Relaxed crystal structures

Zr4Zn2O (C2/m), relaxed in r2SCAN:
{"group": "C2/m", "cell": {"a": 11.202, "b": 3.385, "c": 7.944, "beta": 125.4}, "sites": [["Zr", "4i", 0.0971, 0, 0.3514], ["Zr", "4i", 0.3479, 0, 0.9464], ["Zn", "4i", 0.3782, 0, 0.3343], ["O", "2a", 0, 0, 0]]}

Zr4Zn2O (Fd-3m), relaxed in r2SCAN:
{"group": "Fd-3m", "origin": 2, "cell": {"a": 12.433}, "sites": [["Zr", "48f", 0.3096, 0.125, 0.125], ["Zr", "16d", 0.5, 0.5, 0.5], ["Zn", "32e", 0.2848, 0.2848, 0.2848], ["O", "16c", 0, 0, 0]]}

Sc3Zn3O (Fd-3m), relaxed in r2SCAN:
{"group": "Fd-3m", "origin": 2, "cell": {"a": 11.955}, "sites": [["Sc", "48f", 0.4367, 0.125, 0.125], ["Zn", "16c", 0, 0, 0], ["Zn", "32e", 0.2061, 0.2061, 0.2061], ["O", "16d", 0.5, 0.5, 0.5]]}

CeZnGeO (P4/nmm), relaxed in r2SCAN:
{"group": "P4/nmm", "origin": 2, "cell": {"a": 3.985, "c": 8.784}, "sites": [["Ce", "2c", 0.25, 0.25, 0.3608], ["Zn", "2a", 0.75, 0.25, 0], ["Ge", "2c", 0.25, 0.25, 0.8194], ["O", "2b", 0.75, 0.25, 0.5]]}

PrZnGeO (P4/nmm), relaxed in r2SCAN:
{"group": "P4/nmm", "origin": 2, "cell": {"a": 4.046, "c": 9.291}, "sites": [["Pr", "2c", 0.25, 0.25, 0.37], ["Zn", "2a", 0.75, 0.25, 0], ["Ge", "2c", 0.25, 0.25, 0.8317], ["O", "2b", 0.75, 0.25, 0.5]]}

Ba4ZnO (Cmcm), relaxed in r2SCAN:
{"group": "Cmcm", "cell": {"a": 10.494, "b": 9.307, "c": 11.026}, "sites": [["Ba", "8f", 0, 0.2184, 0.0548], ["Ba", "8g", 0.1887, 0.5238, 0.25], ["Zn", "4c", 0, 0.8795, 0.25], ["O", "4c", 0, 0.359, 0.25]]}

Ba4ZnO (C2/m), relaxed in r2SCAN:
{"group": "C2/m", "cell": {"a": 31.695, "b": 4.535, "c": 6.999, "beta": 99.6}, "sites": [["Ba", "4i", 0.0433, 0, 0.738], ["Ba", "4i", 0.1929, 0, 0.2898], ["Ba", "4i", 0.3346, 0, 0.2263], ["Ba", "4i", 0.4486, 0, 0.7544], ["Zn", "4i", 0.2447, 0, 0.9058], ["O", "2a", 0, 0, 0], ["O", "2d", 0, 0.5, 0.5]]}
